Relaxed surfaces of HfTcSi2 (Pbam)

Miller indices refer to the conventional cell with roughly a = 9.1 Å, b = 10.0 Å, c = 8.1 Å. A slab's termination, or an adsorbate's site, needn't be the most stable one. Unless it was free, the lattice is the bulk crystal's, which may come from another functional.

A (001) slab (24 Hf, 48 Si and 24 Tc atoms), relaxed in r2SCAN with the first 36 atoms held:
96
Lattice="9.1216 0 0 0 10.0749 0 0 0 30.9968" pbc="T T F"
Tc 0 0 13.438
Tc 4.561 5.037 13.438
Hf 6.161 0.504 13.477
Tc 3.778 2.381 13.497
Tc 8.338 2.657 13.497
Hf 1.601 4.534 13.477
Hf 7.521 5.541 13.477
Tc 0.783 7.418 13.497
Tc 5.344 7.694 13.497
Hf 2.96 9.571 13.477
Si 1.495 1.811 14.318
Si 6.056 3.226 14.318
Si 3.065 6.848 14.318
Si 7.626 8.264 14.318
Si 8.064 0.971 15.498
Si 4.224 1.145 15.498
Si 8.785 3.892 15.498
Si 3.504 4.066 15.498
Si 5.618 6.008 15.498
Si 0.337 6.183 15.498
Si 4.898 8.929 15.498
Si 1.057 9.104 15.498
Si 1.495 1.811 16.679
Si 6.056 3.226 16.679
Si 3.065 6.848 16.679
Si 7.626 8.264 16.679
Hf 6.161 0.504 17.52
Tc 3.778 2.381 17.499
Tc 8.338 2.657 17.499
Hf 1.601 4.534 17.52
Hf 7.521 5.541 17.52
Tc 0.783 7.418 17.499
Tc 5.344 7.694 17.499
Hf 2.96 9.571 17.52
Tc 0 0 17.559
Tc 4.561 5.037 17.559
Si 4.114 1.028 7.534
Si 8.675 4.01 7.534
Si 0.447 6.065 7.534
Si 5.008 9.047 7.534
Si 1.531 1.728 8.786
Si 6.091 3.31 8.786
Si 3.03 6.765 8.786
Si 7.591 8.347 8.786
Tc 3.789 2.41 9.446
Tc 8.349 2.628 9.446
Tc 0.772 7.447 9.446
Tc 5.333 7.665 9.446
Hf 6.19 0.576 9.519
Hf 1.629 4.462 9.519
Hf 7.493 5.613 9.519
Hf 2.932 9.499 9.519
Tc 0 0 9.552
Tc 4.561 5.037 9.552
Si 7.977 1.036 11.481
Si 4.226 1.172 11.461
Si 8.787 3.866 11.461
Si 3.416 4.001 11.481
Si 5.705 6.074 11.481
Si 0.334 6.209 11.461
Si 4.895 8.903 11.461
Si 1.144 9.039 11.481
Hf 1.555 1.819 11.555
Hf 6.116 3.219 11.555
Hf 3.005 6.856 11.555
Hf 7.566 8.256 11.555
Hf 1.475 1.762 19.447
Hf 6.036 3.275 19.447
Hf 3.085 6.8 19.447
Hf 7.646 8.313 19.447
Si 4.193 1.178 19.545
Si 7.841 1.268 19.492
Si 3.281 3.77 19.492
Si 8.754 3.859 19.545
Si 0.368 6.216 19.545
Si 5.841 6.305 19.492
Si 1.28 8.807 19.492
Si 4.929 8.897 19.545
Tc 0 0 20.991
Tc 4.561 5.037 20.991
Hf 6.107 0.524 21.465
Hf 1.547 4.513 21.465
Hf 7.575 5.562 21.465
Hf 3.014 9.551 21.465
Tc 3.774 2.363 21.616
Tc 8.335 2.675 21.616
Tc 0.787 7.4 21.616
Tc 5.348 7.712 21.616
Si 1.443 1.647 22.238
Si 6.004 3.39 22.238
Si 3.118 6.684 22.238
Si 7.678 8.428 22.238
Si 8.212 0.738 23.229
Si 3.651 4.299 23.229
Si 5.471 5.776 23.229
Si 0.91 9.337 23.229

A (001) slab (24 Hf, 48 Si and 24 Tc atoms), relaxed in r2SCAN with the first 36 atoms held:
96
Lattice="9.1216 0 0 0 10.0749 0 0 0 29.8161" pbc="T T F"
Tc 0 0 13.438
Tc 4.561 5.037 13.438
Hf 6.161 0.504 13.477
Tc 3.778 2.381 13.497
Tc 8.338 2.657 13.497
Hf 1.601 4.534 13.477
Hf 7.521 5.541 13.477
Tc 0.783 7.418 13.497
Tc 5.344 7.694 13.497
Hf 2.96 9.571 13.477
Si 1.495 1.811 14.318
Si 6.056 3.226 14.318
Si 3.065 6.848 14.318
Si 7.626 8.264 14.318
Si 8.064 0.971 15.498
Si 4.224 1.145 15.498
Si 8.785 3.892 15.498
Si 3.504 4.066 15.498
Si 5.618 6.008 15.498
Si 0.337 6.183 15.498
Si 4.898 8.929 15.498
Si 1.057 9.104 15.498
Si 1.495 1.811 16.679
Si 6.056 3.226 16.679
Si 3.065 6.848 16.679
Si 7.626 8.264 16.679
Hf 6.161 0.504 17.52
Tc 3.778 2.381 17.499
Tc 8.338 2.657 17.499
Hf 1.601 4.534 17.52
Hf 7.521 5.541 17.52
Tc 0.783 7.418 17.499
Tc 5.344 7.694 17.499
Hf 2.96 9.571 17.52
Tc 0 0 17.559
Tc 4.561 5.037 17.559
Si 3.756 0.836 7.458
Si 8.316 4.201 7.458
Si 0.805 5.874 7.458
Si 5.366 9.239 7.458
Si 8.123 0.596 7.713
Si 3.562 4.442 7.713
Si 5.559 5.633 7.713
Si 0.999 9.479 7.713
Si 1.447 1.669 8.801
Si 6.008 3.369 8.801
Si 3.114 6.706 8.801
Si 7.675 8.406 8.801
Tc 3.737 2.426 9.243
Tc 8.298 2.612 9.243
Tc 0.824 7.463 9.243
Tc 5.385 7.649 9.243
Hf 6.136 0.612 9.62
Hf 1.575 4.425 9.62
Hf 7.546 5.65 9.62
Hf 2.985 9.463 9.62
Tc 0 0 9.963
Tc 4.561 5.037 9.963
Si 4.146 1.185 11.421
Si 8.707 3.853 11.421
Si 0.415 6.222 11.421
Si 4.976 8.89 11.421
Si 7.876 1.223 11.546
Si 3.315 3.815 11.546
Si 5.807 6.26 11.546
Si 1.246 8.852 11.546
Hf 1.491 1.782 11.55
Hf 6.052 3.255 11.55
Hf 3.069 6.82 11.55
Hf 7.63 8.293 11.55
Hf 1.548 1.795 19.445
Hf 6.109 3.243 19.445
Hf 3.013 6.832 19.445
Hf 7.574 8.28 19.445
Si 7.966 1.066 19.511
Si 4.226 1.179 19.533
Si 8.786 3.859 19.533
Si 3.405 3.971 19.511
Si 5.717 6.104 19.511
Si 0.335 6.216 19.533
Si 4.896 8.896 19.533
Si 1.156 9.009 19.511
Hf 6.15 0.508 21.433
Hf 1.589 4.529 21.433
Hf 7.532 5.545 21.433
Hf 2.972 9.567 21.433
Tc 0 0 21.469
Tc 3.796 2.464 21.518
Tc 8.357 2.573 21.518
Tc 4.561 5.037 21.469
Tc 0.765 7.502 21.518
Tc 5.326 7.611 21.518
Si 1.54 1.808 22.233
Si 6.101 3.229 22.233
Si 3.021 6.846 22.233
Si 7.581 8.267 22.233

A (110) slab (24 Hf, 48 Si and 24 Tc atoms), relaxed in r2SCAN:
96
Lattice="7.9984 0 0 0 13.5907 0 0 0 27.4858" pbc="T T F"
Si 0 2.569 7.345
Si 0 9.586 7.705
Si 3.999 2.04 7.868
Si 2.746 6.538 8.026
Si 5.253 6.538 8.026
Hf 2.03 11.381 7.956
Hf 5.968 11.381 7.956
Tc 1.72 1.049 8.08
Tc 6.278 1.049 8.08
Hf 0 6.423 8.153
Si 3.999 9.483 8.311
Si 3.999 13.239 8.394
Hf 2.051 3.853 8.609
Hf 5.947 3.853 8.609
Si 0 12.909 8.821
Tc 1.82 8.678 9.035
Tc 6.179 8.678 9.035
Hf 0 1.719 10.235
Si 2.806 1.708 10.248
Si 5.193 1.708 10.248
Si 3.999 7.623 10.2
Si 0 4.558 10.256
Si 3.999 4.752 10.301
Tc 2.095 12.927 10.327
Tc 5.904 12.927 10.327
Tc 1.946 6.185 10.413
Tc 6.053 6.185 10.413
Hf 0 10.588 10.409
Si 2.804 10.536 10.462
Si 5.194 10.536 10.462
Si 0 7.714 10.579
Tc 2.015 3.663 11.601
Tc 5.983 3.663 11.601
Si 0 12.972 11.82
Si 3.999 12.827 12.019
Hf 2.034 8.497 12.177
Hf 5.964 8.497 12.177
Si 0 3.03 12.734
Si 3.999 2.995 12.729
Si 2.813 5.799 12.717
Si 5.185 5.799 12.717
Tc 1.975 11.444 12.693
Tc 6.024 11.444 12.693
Hf 0 5.816 12.779
Hf 1.967 0.928 12.877
Hf 6.032 0.928 12.877
Si 0 10.224 13.217
Si 3.999 10.296 13.292
Si 3.999 8.07 14.193
Si 0 8.142 14.269
Hf 1.967 3.848 14.609
Hf 6.032 3.848 14.609
Hf 0 12.551 14.707
Si 0 1.746 14.752
Si 3.999 1.781 14.757
Tc 1.975 6.923 14.793
Tc 6.024 6.923 14.793
Si 2.813 12.567 14.769
Si 5.185 12.567 14.769
Hf 2.034 9.869 15.309
Hf 5.964 9.869 15.309
Si 3.999 5.539 15.466
Si 0 5.394 15.666
Tc 2.015 1.113 15.885
Tc 5.983 1.113 15.885
Si 0 10.652 16.907
Si 2.804 7.83 17.023
Si 5.194 7.83 17.023
Hf 0 7.778 17.077
Tc 1.946 12.181 17.073
Tc 6.053 12.181 17.073
Si 3.999 0.024 17.185
Si 0 0.218 17.23
Si 2.806 3.068 17.238
Si 5.193 3.068 17.238
Tc 2.095 5.439 17.159
Tc 5.904 5.439 17.159
Hf 0 3.056 17.251
Si 3.999 10.744 17.286
Tc 1.82 9.688 18.451
Tc 6.179 9.688 18.451
Si 0 5.457 18.665
Hf 2.051 0.923 18.877
Hf 5.947 0.923 18.877
Si 3.999 5.128 19.092
Si 3.999 8.883 19.175
Hf 0 11.943 19.333
Tc 1.72 3.727 19.406
Tc 6.278 3.727 19.406
Hf 2.03 6.985 19.53
Hf 5.968 6.985 19.53
Si 2.746 11.828 19.459
Si 5.253 11.828 19.459
Si 3.999 2.736 19.618
Si 0 8.78 19.78
Si 0 2.207 20.141

A (100) slab (24 Hf, 48 Si and 24 Tc atoms), relaxed in r2SCAN:
96
Lattice="7.9984 0 0 0 10.0749 0 0 0 31.8836" pbc="T T F"
Si 2.756 1.81 7.577
Si 5.242 1.81 7.577
Hf 0 1.794 7.667
Hf 1.782 4.401 7.658
Hf 6.216 4.401 7.658
Si 0 8.758 7.926
Si 3.999 5.928 8.153
Si 0 6.258 8.325
Si 3.999 9.115 8.385
Tc 2.089 7.353 8.466
Tc 5.91 7.353 8.466
Tc 1.835 10.046 8.999
Tc 6.164 10.046 8.999
Si 3.999 3.878 9.406
Si 0 3.888 9.527
Tc 2.012 2.631 9.894
Tc 5.986 2.631 9.894
Si 3.999 0.992 10.091
Si 0 1.12 10.332
Hf 2.03 5.607 10.642
Hf 5.968 5.607 10.642
Hf 0 8.255 10.643
Si 2.804 8.309 10.62
Si 5.194 8.309 10.62
Hf 1.999 0.525 12.044
Hf 6 0.525 12.044
Hf 0 3.262 12.181
Si 2.815 3.253 12.17
Si 5.184 3.253 12.17
Si 0 6.097 12.427
Si 3.999 6.023 12.523
Tc 1.996 7.719 12.872
Tc 6.003 7.719 12.872
Si 0 8.955 13.339
Si 3.999 8.937 13.378
Tc 1.943 5.07 13.639
Tc 6.055 5.07 13.639
Si 3.999 1.192 13.946
Si 0 1.169 13.989
Tc 1.994 2.411 14.456
Tc 6.005 2.411 14.456
Si 3.999 4.091 14.713
Si 0 4.024 14.867
Si 2.819 6.881 15.149
Si 5.18 6.881 15.149
Hf 0 6.87 15.179
Hf 1.983 9.616 15.27
Hf 6.015 9.616 15.27
Hf 1.983 4.578 16.614
Hf 6.015 4.578 16.614
Hf 0 1.833 16.705
Si 2.819 1.843 16.735
Si 5.18 1.843 16.735
Si 0 9.061 17.016
Si 3.999 9.129 17.17
Tc 1.994 7.448 17.428
Tc 6.005 7.448 17.428
Si 0 6.207 17.894
Si 3.999 6.229 17.937
Tc 1.943 0.033 18.245
Tc 6.055 0.033 18.245
Si 0 3.917 18.544
Si 3.999 3.9 18.506
Tc 1.996 2.681 19.012
Tc 6.003 2.681 19.012
Si 3.999 0.985 19.361
Si 0 1.06 19.457
Hf 0 8.299 19.702
Si 2.815 8.29 19.713
Si 5.184 8.29 19.713
Hf 1.999 5.563 19.839
Hf 6 5.563 19.839
Hf 2.03 0.57 21.241
Hf 5.968 0.57 21.241
Hf 0 3.218 21.24
Si 2.804 3.272 21.264
Si 5.194 3.272 21.264
Si 0 6.157 21.552
Si 3.999 6.03 21.793
Tc 2.012 7.668 21.99
Tc 5.986 7.668 21.99
Si 0 8.926 22.356
Si 3.999 8.916 22.477
Tc 1.835 5.009 22.885
Tc 6.164 5.009 22.885
Tc 2.089 2.316 23.417
Tc 5.91 2.316 23.417
Si 3.999 4.078 23.499
Si 0 1.221 23.559
Si 3.999 0.891 23.73
Si 0 3.721 23.958
Hf 0 6.832 24.217
Hf 1.782 9.438 24.225
Hf 6.216 9.438 24.225
Si 2.756 6.848 24.307
Si 5.242 6.848 24.307

A (010) slab (24 Hf, 48 Si and 24 Tc atoms), relaxed in r2SCAN with the first 57 atoms held:
96
Lattice="7.9984 0 0 0 9.1216 0 0 0 35.1457" pbc="T T F"
Hf 1.978 6.161 11.892
Hf 6.02 6.161 11.892
Si 0 7.929 12.445
Si 3.999 8.064 12.359
Si 0 4.237 12.537
Si 3.999 4.224 12.533
Hf 0 1.538 13.186
Si 2.818 1.495 13.199
Si 5.18 1.495 13.199
Tc 1.998 3.778 13.769
Tc 6 3.778 13.769
Tc 1.998 8.338 14.045
Tc 6 8.338 14.045
Hf 0 6.099 14.627
Si 2.818 6.056 14.614
Si 5.18 6.056 14.614
Si 0 8.798 15.276
Si 3.999 8.785 15.28
Si 0 3.368 15.368
Si 3.999 3.504 15.454
Hf 1.978 1.601 15.922
Hf 6.02 1.601 15.922
Tc 1.939 4.561 16.425
Tc 6.06 4.561 16.425
Hf 1.978 7.521 16.929
Hf 6.02 7.521 16.929
Si 3.999 5.618 17.396
Si 0 5.753 17.483
Si 0 0.324 17.575
Si 3.999 0.337 17.571
Hf 0 3.022 18.224
Si 2.818 3.065 18.236
Si 5.18 3.065 18.236
Tc 1.998 0.783 18.806
Tc 6 0.783 18.806
Tc 1.998 5.344 19.082
Tc 6 5.344 19.082
Hf 0 7.583 19.664
Si 2.818 7.626 19.652
Si 5.18 7.626 19.652
Si 0 4.884 20.313
Si 3.999 4.898 20.317
Si 0 1.192 20.405
Si 3.999 1.057 20.492
Hf 1.978 2.96 20.959
Hf 6.02 2.96 20.959
Tc 1.939 0 21.463
Tc 6.06 0 21.463
Hf 1.978 6.161 21.966
Hf 6.02 6.161 21.966
Si 3.999 8.064 22.434
Si 0 7.929 22.52
Si 0 4.237 22.612
Si 3.999 4.224 22.608
Hf 0 1.538 23.261
Si 2.818 1.495 23.274
Si 5.18 1.495 23.274
Si 0 0.467 7.713
Hf 0 3.117 8.309
Si 2.778 3.138 8.251
Si 5.22 3.138 8.251
Tc 2.034 0.893 8.798
Tc 5.964 0.893 8.798
Tc 1.899 5.274 9.096
Tc 6.099 5.274 9.096
Si 2.773 7.617 9.473
Si 5.225 7.617 9.473
Hf 0 7.564 9.584
Si 3.999 4.813 10.125
Si 0 1.18 10.238
Si 0 4.924 10.303
Si 3.999 0.967 10.437
Hf 1.964 2.952 10.937
Hf 6.034 2.952 10.937
Tc 1.92 9.12 11.382
Tc 6.078 9.12 11.382
Tc 2.013 3.802 23.847
Tc 5.986 3.802 23.847
Tc 1.928 8.357 24.127
Tc 6.071 8.357 24.127
Si 2.796 6.045 24.667
Si 5.203 6.045 24.667
Hf 0 6.114 24.715
Si 3.999 8.869 25.173
Si 0 3.308 25.413
Si 3.999 3.569 25.636
Si 0 8.924 25.629
Hf 2.087 1.648 25.931
Hf 5.912 1.648 25.931
Tc 1.746 4.732 26.51
Tc 6.253 4.732 26.51
Hf 2.13 7.61 26.864
Hf 5.868 7.61 26.864
Si 3.999 5.6 27.019
Si 3.999 0.365 27.498
Si 0 6.057 27.549

A (021) slab (36 Hf, 72 Si and 36 Tc atoms), relaxed in r2SCAN:
144
Lattice="9.1216 0 0 0 18.9051 0 0 0 27.7268" pbc="T T F"
Si 3.169 6.085 7.668
Si 1.392 15.538 7.668
Si 0.289 3.242 8.203
Si 4.272 12.694 8.203
Hf 1.639 0.858 8.365
Si 5.723 3.305 8.412
Hf 2.921 10.311 8.365
Si 7.96 12.758 8.412
Tc 4.454 1.079 8.52
Tc 0.98 5.665 8.494
Tc 0.106 10.531 8.52
Tc 3.581 15.118 8.494
Si 7.73 6.59 8.611
Si 0.634 8.154 8.601
Si 4.712 8.244 8.557
Si 5.952 16.042 8.611
Si 3.927 17.606 8.601
Si 8.971 17.696 8.557
Tc 5.354 5.878 8.663
Tc 8.328 15.331 8.663
Hf 7.538 1.341 9.026
Hf 6.144 10.793 9.026
Hf 3.013 3.626 9.06
Hf 1.547 13.079 9.06
Hf 7.653 4.348 10.147
Hf 6.029 13.801 10.147
Hf 2.936 6.868 10.311
Si 8.066 9.265 10.284
Hf 1.625 16.32 10.311
Si 5.616 18.718 10.284
Tc 0.805 2.302 10.544
Tc 3.756 11.755 10.544
Si 3.125 1.288 10.577
Si 1.436 10.741 10.577
Si 4.923 4.768 10.71
Tc 9.118 7.022 10.734
Si 4.26 9.39 10.657
Si 8.76 14.221 10.71
Tc 4.565 16.474 10.734
Si 0.301 18.843 10.657
Tc 5.336 2.412 10.805
Si 1.197 4.839 10.832
Tc 8.346 11.864 10.805
Si 3.364 14.291 10.832
Hf 6.17 7.33 10.993
Hf 7.512 16.782 10.993
Si 7.621 2.03 11.707
Si 6.061 11.482 11.707
Si 1.495 8.726 11.799
Si 3.066 18.178 11.799
Hf 2.962 3.441 12.364
Hf 1.599 12.893 12.364
Si 7.914 5.933 12.591
Si 5.768 15.386 12.591
Si 4.266 5.973 12.699
Tc 3.771 8.307 12.732
Si 0.295 15.425 12.699
Tc 0.79 17.759 12.732
Tc 0.01 3.712 12.774
Tc 4.551 13.165 12.774
Si 7.632 -0.001 12.937
Si 4.926 1.385 12.916
Tc 8.342 8.494 12.912
Si 6.051 9.452 12.937
Si 8.756 10.837 12.916
Tc 5.341 17.946 12.912
Si 1.063 1.43 12.983
Si 3.498 10.882 12.983
Hf 6.168 3.963 13.201
Hf 7.514 13.416 13.201
Hf 1.543 6.323 13.274
Hf 3.018 15.776 13.274
Hf 2.954 0.007 14.526
Hf 6.104 7.1 14.453
Hf 1.607 9.46 14.526
Hf 7.578 16.552 14.453
Si 8.059 2.541 14.744
Si 5.623 11.993 14.744
Si 4.195 2.586 14.811
Si 1.49 3.971 14.79
Tc 3.781 4.929 14.815
Si 0.365 12.038 14.811
Si 3.071 13.424 14.79
Tc 0.78 14.382 14.815
Tc 9.112 0.258 14.953
Tc 8.332 5.116 14.995
Si 8.827 7.45 15.028
Tc 4.571 9.71 14.953
Tc 5.351 14.569 14.995
Si 4.856 16.903 15.028
Si 3.353 7.49 15.136
Si 1.207 16.942 15.136
Hf 6.16 0.53 15.362
Hf 7.523 9.982 15.362
Si 6.056 4.697 15.928
Si 7.627 14.15 15.928
Si 1.5 1.941 16.02
Si 3.061 11.393 16.02
Hf 1.609 6.093 16.733
Hf 2.951 15.546 16.733
Tc 3.785 1.559 16.922
Si 5.758 8.584 16.895
Tc 0.776 11.011 16.922
Si 7.925 18.037 16.895
Tc 4.557 6.401 16.993
Si 0.362 8.655 17.017
Tc 0.004 15.854 16.993
Si 4.199 18.107 17.017
Si 5.996 2.682 17.15
Si 8.82 4.033 17.07
Si 7.686 12.134 17.15
Si 4.862 13.485 17.07
Tc 8.317 1.668 17.183
Tc 5.366 11.121 17.183
Si 3.506 4.157 17.443
Hf 7.497 6.555 17.416
Si 1.055 13.61 17.443
Hf 6.186 16.008 17.416
Hf 3.092 9.074 17.58
Hf 1.468 18.527 17.58
Hf 6.108 0.344 18.667
Hf 1.583 2.629 18.701
Hf 7.574 9.796 18.667
Hf 2.977 12.082 18.701
Si 5.195 5.269 19.125
Si 3.17 6.833 19.116
Tc 0.793 7.545 19.064
Si 8.488 14.722 19.125
Si 1.391 16.286 19.116
Tc 3.768 16.997 19.064
Tc 4.667 2.891 19.207
Si 0.151 5.179 19.169
Tc 5.54 7.757 19.232
Tc 9.015 12.344 19.207
Si 4.41 14.631 19.169
Tc 8.142 17.21 19.232
Si 3.399 0.665 19.315
Si 1.162 10.118 19.315
Hf 7.482 3.112 19.362
Hf 6.2 12.564 19.362
Si 8.833 0.729 19.524
Si 4.85 10.181 19.524
Si 7.73 7.338 20.059
Si 5.953 16.79 20.059

A (120) slab (36 Hf, 72 Si and 36 Tc atoms), relaxed in r2SCAN with the first 57 atoms held:
144
Lattice="7.9984 0 0 0 20.8403 0 0 0 28.4313" pbc="T T F"
Si 0 11.138 11.92
Si 3.999 11.129 11.91
Hf 0 20.181 11.901
Si 2.818 20.213 11.932
Si 5.18 20.213 11.932
Si 0 5.822 12.112
Si 3.999 5.808 12.109
Hf 1.978 13.135 12.285
Hf 6.02 13.135 12.285
Si 3.999 2.013 12.431
Si 0 2.09 12.572
Tc 1.998 10.141 12.775
Tc 6 10.141 12.775
Hf 1.978 3.905 12.942
Hf 6.02 3.905 12.942
Si 3.999 17.365 12.936
Si 0 17.525 12.926
Tc 1.939 15.97 13.275
Tc 6.06 15.97 13.275
Hf 1.978 7.194 13.608
Hf 6.02 7.194 13.608
Si 0 14.415 13.624
Si 3.999 14.575 13.614
Tc 1.998 0.958 13.774
Tc 6 0.958 13.774
Si 0 9.009 13.978
Si 3.999 9.086 14.118
Hf 1.978 18.805 14.265
Hf 6.02 18.805 14.265
Si 0 5.277 14.438
Si 3.999 5.291 14.44
Si 2.818 11.727 14.617
Si 5.18 11.727 14.617
Hf 0 11.758 14.649
Si 0 20.801 14.63
Si 3.999 20.811 14.64
Tc 1.998 14 15.222
Tc 6 14 15.222
Hf 0 2.637 15.366
Si 2.818 2.681 15.376
Si 5.18 2.681 15.376
Tc 1.939 9.542 15.48
Tc 6.06 9.542 15.48
Hf 0 16.447 15.593
Si 2.818 16.403 15.583
Si 5.18 16.403 15.583
Tc 1.998 5.084 15.737
Tc 6 5.084 15.737
Hf 0 7.326 16.31
Si 2.818 7.357 16.342
Si 5.18 7.357 16.342
Si 0 19.123 16.329
Si 3.999 19.113 16.319
Si 0 13.807 16.522
Si 3.999 13.793 16.519
Hf 1.978 0.279 16.694
Hf 6.02 0.279 16.694
Si 0 3.558 7.246
Si 3.999 18.584 7.835
Si 3.999 3.169 7.852
Hf 2.022 5.134 8.045
Hf 5.977 5.134 8.045
Si 0 14.992 8.296
Tc 1.75 2.392 8.395
Tc 6.248 2.392 8.395
Si 0 9.604 8.569
Si 3.999 14.89 8.638
Hf 2.019 16.76 8.625
Hf 5.98 16.76 8.625
Si 3.999 9.145 8.787
Tc 1.841 8.107 8.904
Tc 6.158 8.107 8.904
Si 3.999 6.687 9.043
Si 0 6.377 9.25
Hf 2.128 20.026 9.279
Hf 5.871 20.026 9.279
Tc 1.966 13.892 9.409
Tc 6.032 13.892 9.409
Si 3.999 1.225 9.469
Si 0 0.911 9.553
Si 0 18.241 9.741
Hf 1.983 10.828 9.931
Hf 6.015 10.828 9.931
Si 3.999 12.708 9.966
Si 0 12.748 10.093
Hf 0 3.704 10.215
Si 3.999 18.041 10.15
Si 2.811 3.716 10.254
Si 5.187 3.716 10.254
Tc 2.021 6.019 10.813
Tc 5.978 6.019 10.813
Hf 0 15.542 10.99
Si 2.807 15.522 11.016
Si 5.192 15.522 11.016
Tc 1.966 1.538 11.061
Tc 6.032 1.538 11.061
Hf 0 8.429 11.182
Si 2.809 8.389 11.165
Si 5.189 8.389 11.165
Tc 1.932 17.931 11.305
Tc 6.066 17.931 11.305
Si 0 10.111 16.918
Si 3.999 9.942 17.024
Tc 2.047 18.128 17.211
Tc 5.951 18.128 17.211
Si 0 4.743 17.292
Hf 2.026 11.915 17.337
Hf 5.973 11.915 17.337
Si 3.999 4.466 17.411
Tc 1.873 3.117 17.64
Tc 6.126 3.117 17.64
Si 3.999 1.865 17.96
Hf 1.939 15.205 17.967
Hf 6.059 15.205 17.967
Si 0 1.48 18.142
Tc 1.897 8.921 18.22
Tc 6.101 8.921 18.22
Si 0 17.041 18.278
Hf 2.007 5.941 18.633
Hf 5.992 5.941 18.633
Si 3.999 7.877 18.702
Si 0 13.3 18.829
Si 3.999 13.428 18.958
Si 3.999 17.342 19.013
Hf 0 19.679 19.076
Si 0 7.712 19.152
Si 2.747 19.636 19.166
Si 5.251 19.636 19.166
Tc 2.059 1.145 19.544
Tc 5.939 1.145 19.544
Hf 0 10.628 19.593
Si 2.785 10.654 19.721
Si 5.214 10.654 19.721
Hf 0 3.646 19.859
Tc 1.717 17.389 19.879
Tc 6.281 17.389 19.879
Si 2.756 3.555 19.978
Si 5.242 3.555 19.978
Tc 1.937 12.948 20.02
Tc 6.062 12.948 20.02
Hf 0 15.343 20.542
Si 0 1.048 20.67
Si 2.768 15.26 20.661
Si 5.23 15.26 20.661
